Relaxed crystal structures

CaHg3 (P63/mmc), relaxed in r2SCAN:
{"group": "P6_3/mmc", "cell": {"a": 6.699, "c": 5.042}, "sites": [["Ca", "2c", "1/3", "2/3", 0.25], ["Hg", "6h", 0.8383, 0.6766, 0.25]]}

CaHgTl (P63mc), relaxed in r2SCAN:
{"group": "P6_3mc", "cell": {"a": 4.965, "c": 7.584}, "sites": [["Ca", "2a", 0, 0, 0], ["Hg", "2b", "1/3", "2/3", 0.2899], ["Tl", "2b", "1/3", "2/3", 0.7224]]}

CaHgBi (P63mc), relaxed in r2SCAN:
{"group": "P6_3mc", "cell": {"a": 4.791, "c": 9.235}, "sites": [["Ca", "2a", 0, 0, 0], ["Hg", "2b", "1/3", "2/3", 0.3397], ["Bi", "2b", "1/3", "2/3", 0.7059]]}

CaHg2 (Fd-3m), no spin, relaxed in r2SCAN:
{"group": "Fd-3m", "origin": 2, "cell": {"a": 8.468}, "sites": [["Ca", "8a", 0.125, 0.125, 0.125], ["Hg", "16d", 0.5, 0.5, 0.5]]}

CaHg2Tl (Fm-3m), relaxed in r2SCAN:
{"group": "Fm-3m", "cell": {"a": 7.433}, "sites": [["Ca", "4a", 0, 0, 0], ["Tl", "4b", 0.5, 0.5, 0.5], ["Hg", "8c", 0.25, 0.25, 0.25]]}

Ca2Hg3Tl3 (Pn-3m), relaxed in r2SCAN:
{"group": "Pn-3m", "origin": 2, "cell": {"a": 7.496}, "sites": [["Ca", "4b", 0, 0, 0], ["Tl", "4c", 0.5, 0.5, 0.5], ["Tl", "2a", 0.25, 0.25, 0.25], ["Hg", "6d", 0.25, 0.75, 0.75]]}

CaHg3 (Pm-3m), no spin, relaxed in r2SCAN:
{"group": "Pm-3m", "cell": {"a": 4.641}, "sites": [["Ca", "1a", 0, 0, 0], ["Hg", "3c", 0, 0.5, 0.5]]}

CaHg2Tl (P4/mmm), relaxed in r2SCAN:
{"group": "P4/mmm", "cell": {"a": 4.85, "c": 4.415}, "sites": [["Ca", "1a", 0, 0, 0], ["Tl", "1c", 0.5, 0.5, 0], ["Hg", "2e", 0, 0.5, 0.5]]}

Ca2Hg3Tl3 (Im-3m), relaxed in r2SCAN:
{"group": "Im-3m", "cell": {"a": 9.439}, "sites": [["Ca", "8c", 0.25, 0.25, 0.25], ["Hg", "12d", 0.25, 0, 0.5], ["Tl", "12e", 0.2563, 0, 0]]}

Ca2Hg3In3 (Im-3m), relaxed in r2SCAN:
{"group": "Im-3m", "cell": {"a": 9.305}, "sites": [["Ca", "8c", 0.25, 0.25, 0.25], ["Hg", "12d", 0.25, 0, 0.5], ["In", "12e", 0.2491, 0, 0]]}
